Relaxed structures from a DFT study of interstitial O at the coincidence interface of tetragonal MoSi2(110) with N-terminated TiN(111)

They can include metastable forms and reference structures, such as a clean host or a free molecule. Learned potentials proposed many of the starting structures, and made any amorphous part.

A periodic cell (Mo26N36OSi52Ti27), relaxed in r2SCAN with the first 30 atoms held:
142
Lattice="9.0347 0 0 4.4959 7.8367 0 1.022 0.5919 23.6454" pbc="T T T"
Ti 1.481 0.875 19.153
Ti 4.508 0.895 19.246
Ti 7.517 0.874 19.198
Ti 2.994 3.488 19.2
Ti 5.972 3.499 19.177
Ti 9.009 3.476 19.153
Ti 4.486 6.066 19.177
Ti 10.533 6.091 19.246
Ti 7.482 6.087 19.255
N 4.514 2.606 20.216
N 9.011 5.101 20.225
N 6.029 5.245 20.211
N 12.02 5.245 20.216
N 7.388 7.903 20.225
N 10.524 2.616 20.314
N 10.594 7.89 20.313
N 7.52 2.629 20.369
N 13.536 7.84 20.369
Mo 9.047 1.76 21.849
Si 6.799 3.035 22.034
Si 11.227 3.023 22.005
Si 9.047 4.551 21.963
Si 13.53 7.013 22.034
Si 6.929 8.209 21.963
Si 11.17 8.223 22.036
Mo 4.515 1.828 22.251
Mo 6.718 5.645 22.257
Mo 11.346 5.633 22.251
Si 4.536 4.381 22.397
Si 8.975 6.952 22.472
Si 6.903 0.552 0.714
Si 9.094 1.819 0.659
Mo 6.87 3.134 0.745
Mo 4.586 7.075 0.742
Si 2.347 0.561 0.768
Si 4.612 1.829 0.772
Mo 2.332 3.136 0.818
Si 9.143 4.43 0.772
Si 4.623 4.465 0.824
Si 11.369 5.763 0.771
Mo 9.135 7.076 0.813
Si 6.829 5.743 0.864
Mo 3.479 1.205 3.037
Mo 7.997 1.21 3.018
Si 5.754 2.523 3.015
Si 10.253 2.519 3.039
Si 3.444 3.809 3.042
Si 7.976 3.806 3.027
Mo 5.72 5.127 3.044
Mo 10.238 5.133 3.039
Si 7.999 6.446 3.05
Si 12.512 6.45 3.016
Si 5.697 7.739 3.022
Si 10.235 7.74 3.044
Si 2.348 0.59 5.292
Si 6.882 0.594 5.289
Si 4.592 1.889 5.279
Si 9.101 1.88 5.303
Mo 2.329 3.193 5.289
Mo 6.852 3.195 5.292
Si 4.597 4.504 5.322
Si 9.116 4.502 5.301
Si 6.825 5.794 5.306
Si 11.35 5.795 5.294
Mo 4.579 7.11 5.293
Mo 9.103 7.112 5.282
Mo 3.47 1.275 7.502
Mo 10.224 5.166 7.542
Si 7.962 6.49 7.519
Si 10.233 7.799 7.525
Mo 7.989 1.269 7.568
Si 5.728 2.579 7.577
Si 10.224 2.565 7.59
Si 3.431 3.863 7.597
Si 7.963 3.875 7.596
Mo 5.7 5.177 7.579
Si 12.484 6.476 7.563
Si 5.687 7.772 7.572
Si 2.438 0.658 9.669
Mo 9.091 7.166 9.656
Si 6.841 0.614 9.825
Si 4.605 1.887 9.801
Mo 2.331 3.217 9.823
Mo 6.797 3.267 9.81
Si 11.304 5.879 9.814
Mo 4.52 7.144 9.768
Si 4.513 4.516 9.902
Si 9.109 4.621 9.853
Si 6.947 5.841 9.889
Si 8.99 1.864 10.008
O 6.039 6.62 11.202
Mo 1.426 0.827 11.964
Mo 9.048 3.417 12.056
Si 3.09 3.508 12.132
Si 4.59 5.954 12.122
Si 9.112 7.108 12.09
Si 6.051 3.455 12.155
N 4.538 2.762 12.974
N 12.212 5.098 13.03
N 9.022 5.361 13.049
N 13.542 7.536 13.048
N 7.381 2.664 13.117
N 10.745 2.664 13.053
N 5.881 5.043 13.114
N 7.646 7.837 13.095
N 10.406 7.749 13.19
Ti 9.041 1.677 14.054
Ti 6.034 1.616 14.247
Ti 11.963 6.946 14.216
Ti 3.082 1.665 14.32
Ti 7.582 4.39 14.276
Ti 10.492 4.372 14.28
Ti 6.094 6.978 14.285
Ti 4.52 4.313 14.501
Ti 8.992 6.86 14.482
N 1.502 0.849 15.447
N 7.542 0.834 15.419
N 4.525 0.86 15.538
N 6.021 3.449 15.543
N 9.03 3.444 15.463
N 2.995 3.454 15.53
N 4.502 6.065 15.529
N 10.55 6.057 15.54
N 7.489 6.059 15.576
Ti 7.512 2.577 16.674
Ti 10.539 2.577 16.655
Ti 6.044 5.221 16.73
Ti 12.014 5.198 16.745
Ti 10.499 7.815 16.744
Ti 13.509 7.811 16.668
Ti 4.512 2.59 16.772
Ti 9.026 5.225 16.76
Ti 7.524 7.817 16.753
N 2.99 1.734 17.94
N 6.039 1.725 17.949
N 9.012 1.719 17.928
N 7.521 4.325 17.934
N 10.519 4.327 17.938
N 5.989 6.972 17.928
N 12.033 6.973 17.941
N 4.499 4.348 17.967
N 9.015 6.952 17.998

A periodic cell (Mo26N36OSi52Ti27), relaxed in r2SCAN with the first 30 atoms held:
142
Lattice="9.0347 0 0 4.4959 7.8367 0 1.022 0.5919 23.6454" pbc="T T T"
Ti 1.481 0.875 19.153
Ti 4.508 0.895 19.246
Ti 7.517 0.874 19.198
Ti 2.994 3.488 19.2
Ti 5.972 3.499 19.177
Ti 9.009 3.476 19.153
Ti 4.486 6.066 19.177
Ti 10.533 6.091 19.246
Ti 7.482 6.087 19.255
N 4.514 2.606 20.216
N 9.011 5.101 20.225
N 6.029 5.245 20.211
N 12.02 5.245 20.216
N 7.388 7.903 20.225
N 10.524 2.616 20.314
N 10.594 7.89 20.313
N 7.52 2.629 20.369
N 13.536 7.84 20.369
Mo 9.047 1.76 21.849
Si 6.799 3.035 22.034
Si 11.227 3.023 22.005
Si 9.047 4.551 21.963
Si 13.53 7.013 22.034
Si 6.929 8.209 21.963
Si 11.17 8.223 22.036
Mo 4.515 1.828 22.251
Mo 6.718 5.645 22.257
Mo 11.346 5.633 22.251
Si 4.536 4.381 22.397
Si 8.975 6.952 22.472
Si 6.922 0.519 0.706
Si 9.11 1.788 0.653
Mo 6.887 3.1 0.738
Mo 4.604 7.043 0.74
Si 2.365 0.531 0.765
Si 4.629 1.799 0.766
Mo 2.349 3.105 0.816
Si 4.642 4.432 0.818
Si 9.159 4.399 0.764
Si 11.386 5.732 0.767
Mo 9.153 7.045 0.812
Si 6.847 5.709 0.858
Mo 3.511 1.146 3.037
Mo 8.028 1.153 3.009
Si 5.785 2.463 3.004
Si 10.285 2.459 3.026
Si 3.474 3.748 3.032
Si 8.007 3.747 3.015
Mo 5.753 5.068 3.035
Mo 10.271 5.075 3.034
Si 8.034 6.388 3.039
Si 12.545 6.393 3.007
Si 5.729 7.681 3.014
Si 10.267 7.682 3.036
Si 2.399 0.503 5.292
Si 6.929 0.51 5.274
Si 4.629 1.793 5.284
Si 9.152 1.795 5.28
Mo 2.375 3.107 5.285
Mo 6.899 3.105 5.279
Si 4.641 4.416 5.291
Si 9.169 4.416 5.287
Si 6.877 5.713 5.277
Si 11.398 5.709 5.28
Mo 4.63 7.03 5.278
Mo 9.153 7.022 5.283
Mo 3.518 1.141 7.536
Mo 8.059 1.162 7.544
Si 8.017 3.752 7.54
Mo 5.761 5.058 7.516
Si 8.027 6.37 7.52
Si 12.562 6.392 7.532
Si 10.302 7.678 7.517
Si 10.291 2.445 7.601
Si 5.776 2.456 7.553
Si 3.486 3.725 7.559
Mo 10.296 5.053 7.557
Si 5.762 7.673 7.574
Si 6.925 0.562 9.73
Si 4.667 4.371 9.72
Si 9.052 4.449 9.749
Mo 9.182 7.016 9.656
Si 4.657 1.731 9.83
Mo 2.423 3.058 9.824
Mo 6.844 3.16 9.788
Si 11.556 5.604 9.784
Si 6.912 5.732 9.758
Mo 4.656 6.96 9.783
Si 2.511 0.4 9.853
Si 9.09 1.743 9.983
O 10.712 6.16 11.105
Mo 1.433 0.898 12.042
Mo 9.003 3.367 11.989
Si 6.055 3.479 12.144
Si 9.49 6.786 12.052
Si 3.056 3.5 12.154
Si 4.541 6.127 12.159
N 4.534 2.805 12.978
N 5.874 5.141 13.005
N 12.235 5.131 13.003
N 7.343 2.694 13.122
N 10.717 2.735 13.096
N 9.047 5.34 13.064
N 13.51 7.652 13.121
N 10.391 7.775 13.212
N 7.478 7.866 13.171
Ti 8.992 1.748 14.113
Ti 5.993 1.647 14.25
Ti 7.598 4.428 14.248
Ti 3.008 1.712 14.334
Ti 10.501 4.427 14.336
Ti 6.042 6.992 14.334
Ti 11.947 6.997 14.288
Ti 8.848 7.027 14.418
Ti 4.507 4.36 14.473
N 7.51 0.88 15.446
N 1.467 0.892 15.483
N 4.495 0.903 15.541
N 2.994 3.499 15.537
N 6.007 3.49 15.529
N 9.009 3.487 15.459
N 4.482 6.099 15.538
N 10.509 6.105 15.539
N 7.473 6.083 15.569
Ti 7.498 2.608 16.674
Ti 10.514 2.642 16.679
Ti 6.019 5.249 16.73
Ti 9.008 5.256 16.739
Ti 10.481 7.827 16.741
Ti 13.48 7.839 16.695
Ti 4.483 2.614 16.757
Ti 12.037 5.222 16.765
Ti 7.511 7.844 16.768
N 6.025 1.744 17.943
N 9.002 1.742 17.934
N 2.98 1.754 17.946
N 7.516 4.343 17.928
N 10.506 4.353 17.938
N 5.979 6.984 17.938
N 4.497 4.356 17.971
N 9 6.974 17.998
N 12.015 6.993 17.951

A periodic cell (Mo26N36OSi52Ti27), relaxed in r2SCAN with the first 30 atoms held:
142
Lattice="9.0347 0 0 4.4959 7.8367 0 1.022 0.5919 23.6454" pbc="T T T"
Ti 1.481 0.875 19.153
Ti 4.508 0.895 19.246
Ti 7.517 0.874 19.198
Ti 2.994 3.488 19.2
Ti 5.972 3.499 19.177
Ti 9.009 3.476 19.153
Ti 4.486 6.066 19.177
Ti 10.533 6.091 19.246
Ti 7.482 6.087 19.255
N 4.514 2.606 20.216
N 9.011 5.101 20.225
N 6.029 5.245 20.211
N 12.02 5.245 20.216
N 7.388 7.903 20.225
N 10.524 2.616 20.314
N 10.594 7.89 20.313
N 7.52 2.629 20.369
N 13.536 7.84 20.369
Mo 9.047 1.76 21.849
Si 6.799 3.035 22.034
Si 11.227 3.023 22.005
Si 9.047 4.551 21.963
Si 13.53 7.013 22.034
Si 6.929 8.209 21.963
Si 11.17 8.223 22.036
Mo 4.515 1.828 22.251
Mo 6.718 5.645 22.257
Mo 11.346 5.633 22.251
Si 4.536 4.381 22.397
Si 8.975 6.952 22.472
Si 6.892 0.516 0.714
Si 9.081 1.784 0.654
Mo 6.858 3.097 0.742
Mo 4.575 7.04 0.741
Si 2.337 0.527 0.763
Si 4.601 1.796 0.773
Mo 2.319 3.101 0.812
Si 4.615 4.43 0.82
Si 9.13 4.396 0.763
Si 11.358 5.728 0.771
Mo 9.125 7.042 0.817
Si 6.82 5.707 0.858
Mo 3.456 1.14 3.036
Mo 7.974 1.145 3.014
Si 5.732 2.456 3.012
Si 10.229 2.451 3.026
Si 3.419 3.74 3.035
Si 7.952 3.738 3.02
Mo 5.698 5.061 3.036
Mo 10.215 5.066 3.038
Si 7.978 6.382 3.041
Si 12.49 6.385 3.006
Si 5.675 7.675 3.019
Si 10.213 7.676 3.046
Si 2.321 0.496 5.293
Si 6.849 0.5 5.289
Si 4.552 1.784 5.29
Si 9.069 1.786 5.301
Mo 2.299 3.088 5.287
Mo 6.821 3.091 5.286
Si 4.559 4.401 5.293
Si 9.085 4.404 5.287
Si 6.797 5.698 5.281
Si 11.318 5.702 5.284
Mo 4.547 7.017 5.28
Mo 9.067 7.024 5.283
Mo 5.659 5.031 7.52
Mo 10.181 5.05 7.507
Si 7.929 6.341 7.506
Si 12.444 6.351 7.547
Si 5.635 7.652 7.527
Si 10.196 7.676 7.541
Mo 3.411 1.136 7.559
Mo 7.953 1.142 7.579
Si 5.677 2.45 7.564
Si 10.194 2.447 7.608
Si 3.381 3.722 7.571
Si 7.927 3.734 7.578
Si 4.504 4.415 9.747
Mo 9.08 6.974 9.657
Si 6.815 8.016 9.676
Mo 6.728 3.117 9.814
Mo 2.259 3.171 9.818
Si 9.063 4.484 9.827
Si 6.813 5.62 9.754
Si 11.269 5.709 9.783
Mo 4.551 6.928 9.769
Si 6.834 0.424 9.863
Si 4.607 1.628 9.93
Si 8.931 1.717 10.006
O 3.378 1.953 11.175
Mo 1.521 1.042 11.803
Mo 9.068 3.336 12.025
Si 4.58 6.19 12.145
Si 9.082 7.002 12.111
Si 6.095 3.539 12.171
Si 3.162 3.564 12.152
N 5.927 5.198 13.002
N 12.265 5.203 12.999
N 7.398 2.732 13.128
N 10.835 2.77 13.068
N 4.617 2.901 13.061
N 9.064 5.361 13.072
N 13.645 7.707 13.106
N 7.632 7.786 13.117
N 10.394 7.78 13.178
Ti 9.054 1.752 14.118
Ti 6.031 1.678 14.244
Ti 11.95 7.034 14.226
Ti 3.071 1.692 14.314
Ti 7.629 4.441 14.303
Ti 10.523 4.434 14.282
Ti 6.152 6.986 14.3
Ti 4.554 4.403 14.493
Ti 9.03 6.954 14.533
N 7.553 0.888 15.429
N 1.528 0.894 15.45
N 4.546 0.915 15.546
N 3.035 3.514 15.528
N 6.047 3.504 15.536
N 9.062 3.488 15.471
N 4.53 6.135 15.527
N 10.588 6.104 15.541
N 7.515 6.098 15.579
Ti 7.53 2.609 16.672
Ti 10.568 2.634 16.664
Ti 6.063 5.251 16.747
Ti 9.043 5.254 16.746
Ti 7.54 7.846 16.749
Ti 13.547 7.85 16.667
Ti 4.531 2.623 16.757
Ti 12.046 5.25 16.753
Ti 10.529 7.85 16.752
N 9.027 1.746 17.929
N 2.999 1.758 17.941
N 7.536 4.343 17.936
N 10.537 4.349 17.94
N 6 6.992 17.936
N 12.046 6.999 17.945
N 6.049 1.752 17.95
N 4.508 4.365 17.968
N 9.032 6.976 18.002

A periodic cell (Mo26N36OSi52Ti27), relaxed in r2SCAN with the first 30 atoms held:
142
Lattice="9.0347 0 0 4.4959 7.8367 0 1.022 0.5919 23.6454" pbc="T T T"
Ti 1.481 0.875 19.153
Ti 4.508 0.895 19.246
Ti 7.517 0.874 19.198
Ti 2.994 3.488 19.2
Ti 5.972 3.499 19.177
Ti 9.009 3.476 19.153
Ti 4.486 6.066 19.177
Ti 10.533 6.091 19.246
Ti 7.482 6.087 19.255
N 4.514 2.606 20.216
N 9.011 5.101 20.225
N 6.029 5.245 20.211
N 12.02 5.245 20.216
N 7.388 7.903 20.225
N 10.524 2.616 20.314
N 10.594 7.89 20.313
N 7.52 2.629 20.369
N 13.536 7.84 20.369
Mo 9.047 1.76 21.849
Si 6.799 3.035 22.034
Si 11.227 3.023 22.005
Si 9.047 4.551 21.963
Si 13.53 7.013 22.034
Si 6.929 8.209 21.963
Si 11.17 8.223 22.036
Mo 4.515 1.828 22.251
Mo 6.718 5.645 22.257
Mo 11.346 5.633 22.251
Si 4.536 4.381 22.397
Si 8.975 6.952 22.472
Si 6.91 0.518 0.717
Si 9.1 1.787 0.66
Mo 6.877 3.099 0.743
Mo 4.595 7.042 0.744
Si 2.355 0.53 0.77
Si 4.619 1.798 0.774
Mo 2.338 3.103 0.817
Si 4.631 4.431 0.823
Si 9.148 4.398 0.769
Si 11.376 5.731 0.773
Mo 9.143 7.044 0.815
Si 6.838 5.709 0.862
Mo 3.492 1.143 3.041
Mo 8.008 1.15 3.018
Si 5.765 2.46 3.018
Si 10.264 2.455 3.037
Si 3.455 3.744 3.041
Si 7.987 3.742 3.027
Mo 5.732 5.065 3.042
Mo 10.251 5.072 3.038
Si 8.014 6.387 3.046
Si 12.525 6.39 3.016
Si 5.71 7.68 3.026
Si 10.249 7.681 3.047
Si 2.369 0.502 5.306
Si 6.9 0.508 5.299
Si 4.608 1.792 5.303
Si 9.117 1.788 5.313
Mo 2.349 3.099 5.287
Mo 6.873 3.097 5.294
Si 4.614 4.41 5.302
Si 9.137 4.41 5.29
Si 6.848 5.707 5.284
Si 11.372 5.708 5.291
Mo 4.596 7.03 5.292
Mo 9.124 7.022 5.281
Mo 3.471 1.142 7.54
Mo 10.264 5.035 7.522
Mo 5.725 5.06 7.523
Si 7.99 6.364 7.495
Si 10.255 7.681 7.542
Mo 8.011 1.148 7.613
Si 10.258 2.443 7.602
Si 5.746 2.454 7.618
Si 3.454 3.726 7.567
Si 7.996 3.761 7.575
Si 12.515 6.36 7.565
Si 5.719 7.668 7.586
Mo 9.127 6.97 9.628
Si 4.618 4.384 9.735
Si 6.884 5.73 9.738
Si 2.438 0.368 9.842
Mo 2.4 3.081 9.846
Mo 6.86 3.248 9.796
Si 9.09 4.509 9.815
Si 11.342 5.648 9.791
Mo 4.609 6.946 9.809
Si 6.881 0.274 9.888
Si 4.582 1.669 9.891
Si 9.11 1.781 9.961
O 6.107 1.54 10.841
Mo 1.408 0.927 12.014
Mo 9.045 3.38 12.016
Si 3.076 3.531 12.148
Si 4.518 6.166 12.149
Si 9.101 7.004 12.083
Si 6.085 3.615 12.171
N 4.571 2.862 12.951
N 5.879 5.211 13.029
N 12.218 5.169 12.968
N 7.629 7.804 13.043
N 10.754 2.741 13.096
N 7.359 2.756 13.106
N 9.038 5.359 13.057
N 13.525 7.673 13.133
N 10.384 7.756 13.194
Ti 9.017 1.754 14.117
Ti 6.008 1.658 14.211
Ti 11.933 7.021 14.249
Ti 3.04 1.686 14.306
Ti 7.605 4.441 14.31
Ti 10.489 4.431 14.301
Ti 6.102 7.017 14.278
Ti 4.516 4.383 14.471
Ti 8.971 6.958 14.496
N 7.517 0.887 15.432
N 1.497 0.891 15.466
N 4.52 0.91 15.534
N 3.008 3.5 15.518
N 6.014 3.499 15.52
N 9.028 3.487 15.472
N 4.499 6.111 15.527
N 10.541 6.098 15.543
N 7.486 6.1 15.579
Ti 4.508 2.622 16.747
Ti 7.5 2.61 16.672
Ti 10.54 2.633 16.66
Ti 6.034 5.256 16.731
Ti 10.495 7.841 16.744
Ti 13.51 7.842 16.676
Ti 12.024 5.231 16.754
Ti 9.023 5.25 16.756
Ti 7.52 7.843 16.754
N 6.034 1.747 17.945
N 9.009 1.742 17.928
N 2.989 1.755 17.938
N 7.518 4.343 17.932
N 10.52 4.349 17.941
N 5.985 6.992 17.933
N 12.031 6.995 17.943
N 4.498 4.361 17.964
N 9.011 6.975 18.001

A periodic cell (Mo26N36OSi52Ti27), relaxed in r2SCAN with the first 30 atoms held:
142
Lattice="9.0347 0 0 4.4959 7.8367 0 1.022 0.5919 23.6454" pbc="T T T"
Ti 1.481 0.875 19.153
Ti 4.508 0.895 19.246
Ti 7.517 0.874 19.198
Ti 2.994 3.488 19.2
Ti 5.972 3.499 19.177
Ti 9.009 3.476 19.153
Ti 4.486 6.066 19.177
Ti 10.533 6.091 19.246
Ti 7.482 6.087 19.255
N 4.514 2.606 20.216
N 9.011 5.101 20.225
N 6.029 5.245 20.211
N 12.02 5.245 20.216
N 7.388 7.903 20.225
N 10.524 2.616 20.314
N 10.594 7.89 20.313
N 7.52 2.629 20.369
N 13.536 7.84 20.369
Mo 9.047 1.76 21.849
Si 6.799 3.035 22.034
Si 11.227 3.023 22.005
Si 9.047 4.551 21.963
Si 13.53 7.013 22.034
Si 6.929 8.209 21.963
Si 11.17 8.223 22.036
Mo 4.515 1.828 22.251
Mo 6.718 5.645 22.257
Mo 11.346 5.633 22.251
Si 4.536 4.381 22.397
Si 8.975 6.952 22.472
Si 6.926 0.512 0.705
Si 9.114 1.78 0.652
Mo 6.892 3.093 0.737
Mo 4.609 7.034 0.74
Si 2.369 0.524 0.765
Si 4.633 1.792 0.765
Mo 2.352 3.097 0.814
Si 4.646 4.424 0.818
Si 9.163 4.392 0.764
Si 11.389 5.725 0.767
Mo 9.157 7.038 0.809
Si 6.853 5.701 0.857
Mo 3.52 1.133 3.031
Mo 8.034 1.139 3.007
Si 5.795 2.449 3.006
Si 10.29 2.445 3.026
Si 3.482 3.734 3.025
Si 8.015 3.731 3.013
Mo 5.761 5.054 3.035
Mo 10.277 5.06 3.033
Si 8.042 6.374 3.039
Si 12.551 6.378 3.007
Si 5.736 7.666 3.012
Si 10.274 7.667 3.035
Si 2.411 0.48 5.273
Si 6.939 0.484 5.27
Si 4.647 1.774 5.281
Si 9.155 1.77 5.289
Mo 2.389 3.083 5.274
Mo 6.915 3.078 5.282
Si 4.655 4.396 5.283
Si 9.174 4.396 5.29
Si 6.892 5.69 5.282
Si 11.407 5.69 5.285
Mo 4.636 7.011 5.28
Mo 9.164 7.005 5.279
Mo 3.539 1.118 7.518
Si 5.807 2.425 7.547
Si 10.32 2.43 7.527
Si 3.51 3.714 7.544
Mo 5.778 5.039 7.501
Mo 10.298 5.022 7.538
Si 8.056 6.344 7.524
Si 10.31 7.662 7.53
Mo 8.069 1.118 7.578
Si 8.026 3.729 7.595
Si 12.566 6.34 7.551
Si 5.794 7.634 7.555
Si 9.362 1.636 9.717
Si 4.634 1.75 9.744
Si 4.657 4.366 9.719
Si 6.941 5.673 9.742
Mo 9.228 7.005 9.688
Mo 2.426 3.075 9.783
Mo 6.822 3.148 9.812
Si 11.429 5.657 9.793
Mo 4.708 6.884 9.769
Si 2.546 0.356 9.855
Si 9.184 4.488 9.872
Si 7.004 0.336 9.953
O 7.274 1.528 11.127
Mo 8.843 2.936 11.742
Mo 1.414 0.857 11.991
Si 3.014 3.506 12.134
Si 4.502 6.153 12.134
Si 9.121 6.944 12.137
Si 6.035 3.577 12.193
N 12.184 5.156 12.947
N 4.516 2.83 12.969
N 5.845 5.19 13.024
N 10.663 2.739 13.063
N 9.012 5.363 13.134
N 13.509 7.649 13.139
N 7.614 7.784 13.074
N 7.333 2.821 13.204
N 10.366 7.757 13.219
Ti 5.984 1.64 14.236
Ti 9.008 1.715 14.183
Ti 3.009 1.695 14.286
Ti 10.431 4.446 14.271
Ti 7.575 4.479 14.33
Ti 6.076 6.994 14.291
Ti 11.924 7.01 14.254
Ti 4.481 4.379 14.468
Ti 8.933 7.016 14.544
N 7.492 0.88 15.449
N 1.481 0.892 15.473
N 2.976 3.497 15.511
N 5.987 3.51 15.532
N 9.009 3.495 15.458
N 4.477 6.108 15.529
N 10.52 6.098 15.546
N 4.501 0.936 15.554
N 7.465 6.105 15.594
Ti 4.49 2.618 16.744
Ti 7.491 2.626 16.677
Ti 10.521 2.65 16.665
Ti 6.006 5.268 16.746
Ti 13.486 7.842 16.677
Ti 9.006 5.247 16.753
Ti 12.011 5.231 16.755
Ti 7.492 7.849 16.753
Ti 10.495 7.847 16.753
N 9.001 1.746 17.928
N 2.978 1.763 17.941
N 6.024 1.751 17.947
N 7.506 4.347 17.937
N 10.509 4.35 17.942
N 5.972 6.994 17.943
N 12.019 6.994 17.95
N 4.488 4.359 17.967
N 9.003 6.984 18.002

A periodic cell (Mo26N36OSi52Ti27), relaxed in r2SCAN with the first 30 atoms held:
142
Lattice="9.0347 0 0 4.4959 7.8367 0 1.022 0.5919 23.6454" pbc="T T T"
Ti 1.481 0.875 19.153
Ti 4.508 0.895 19.246
Ti 7.517 0.874 19.198
Ti 2.994 3.488 19.2
Ti 5.972 3.499 19.177
Ti 9.009 3.476 19.153
Ti 4.486 6.066 19.177
Ti 10.533 6.091 19.246
Ti 7.482 6.087 19.255
N 4.514 2.606 20.216
N 9.011 5.101 20.225
N 6.029 5.245 20.211
N 12.02 5.245 20.216
N 7.388 7.903 20.225
N 10.524 2.616 20.314
N 10.594 7.89 20.313
N 7.52 2.629 20.369
N 13.536 7.84 20.369
Mo 9.047 1.76 21.849
Si 6.799 3.035 22.034
Si 11.227 3.023 22.005
Si 9.047 4.551 21.963
Si 13.53 7.013 22.034
Si 6.929 8.209 21.963
Si 11.17 8.223 22.036
Mo 4.515 1.828 22.251
Mo 6.718 5.645 22.257
Mo 11.346 5.633 22.251
Si 4.536 4.381 22.397
Si 8.975 6.952 22.472
Si 6.923 0.517 0.707
Si 9.112 1.786 0.655
Mo 6.888 3.098 0.738
Mo 4.606 7.04 0.74
Si 2.366 0.529 0.768
Si 4.63 1.797 0.769
Mo 2.349 3.102 0.815
Si 4.642 4.429 0.82
Si 9.159 4.396 0.766
Si 11.386 5.73 0.768
Mo 9.154 7.043 0.81
Si 6.848 5.707 0.859
Mo 3.513 1.142 3.035
Mo 8.03 1.149 3.009
Si 5.787 2.458 3.01
Si 10.287 2.455 3.031
Si 3.476 3.743 3.035
Si 8.008 3.741 3.021
Mo 5.754 5.063 3.036
Mo 10.272 5.071 3.032
Si 8.034 6.384 3.037
Si 12.547 6.388 3.008
Si 5.732 7.678 3.02
Si 10.27 7.68 3.036
Si 2.401 0.501 5.302
Si 6.934 0.505 5.276
Si 4.636 1.793 5.291
Si 9.151 1.786 5.293
Mo 2.379 3.098 5.282
Mo 6.902 3.098 5.286
Si 4.644 4.408 5.298
Si 9.168 4.407 5.286
Si 6.88 5.705 5.278
Si 11.403 5.704 5.279
Mo 4.63 7.024 5.281
Mo 9.155 7.019 5.272
Mo 3.507 1.14 7.534
Mo 10.297 5.037 7.522
Mo 5.764 5.055 7.518
Si 8.038 6.364 7.504
Si 12.556 6.355 7.548
Si 10.281 7.68 7.482
Mo 8.057 1.139 7.566
Si 5.778 2.449 7.608
Si 10.295 2.439 7.601
Si 3.488 3.723 7.568
Si 8.036 3.745 7.565
Si 5.765 7.664 7.573
Mo 9.213 7.016 9.637
Si 6.983 0.258 9.7
Si 4.651 4.402 9.746
Si 6.942 5.72 9.722
Mo 2.416 3.097 9.842
Mo 6.881 3.215 9.78
Si 9.13 4.508 9.804
Si 11.393 5.644 9.798
Mo 4.674 6.938 9.796
Si 2.495 0.391 9.85
Si 4.627 1.719 9.932
Si 9.092 1.743 9.995
O 5.787 1.927 11.18
Mo 1.429 0.929 12.027
Mo 8.978 3.382 12.016
Si 5.976 3.402 12.145
Si 9.143 6.993 12.088
Si 3.02 3.553 12.169
Si 4.551 6.129 12.153
N 5.851 5.142 13.033
N 12.194 5.187 12.97
N 9.028 5.347 13.045
N 7.627 7.791 13.048
N 7.318 2.727 13.126
N 10.696 2.752 13.102
N 4.457 2.864 13.065
N 13.523 7.662 13.117
N 10.381 7.75 13.212
Ti 9.001 1.745 14.11
Ti 11.92 7.019 14.228
Ti 3.027 1.692 14.279
Ti 5.991 1.659 14.279
Ti 7.563 4.436 14.259
Ti 10.468 4.433 14.332
Ti 6.086 7.01 14.285
Ti 4.494 4.391 14.49
Ti 8.941 6.966 14.493
N 7.509 0.88 15.441
N 1.481 0.887 15.468
N 4.495 0.906 15.546
N 2.984 3.499 15.531
N 5.992 3.499 15.533
N 9.002 3.487 15.465
N 4.486 6.119 15.535
N 10.525 6.101 15.545
N 7.471 6.09 15.576
Ti 7.493 2.616 16.676
Ti 10.522 2.627 16.666
Ti 6.028 5.251 16.734
Ti 13.49 7.841 16.677
Ti 4.48 2.618 16.756
Ti 9.004 5.247 16.755
Ti 12.014 5.239 16.764
Ti 7.509 7.848 16.757
Ti 10.486 7.828 16.751
N 6.025 1.747 17.944
N 9.002 1.743 17.931
N 2.978 1.753 17.943
N 7.511 4.342 17.935
N 10.51 4.348 17.939
N 5.977 6.989 17.933
N 4.492 4.361 17.967
N 9.001 6.974 18.002
N 12.021 6.996 17.951
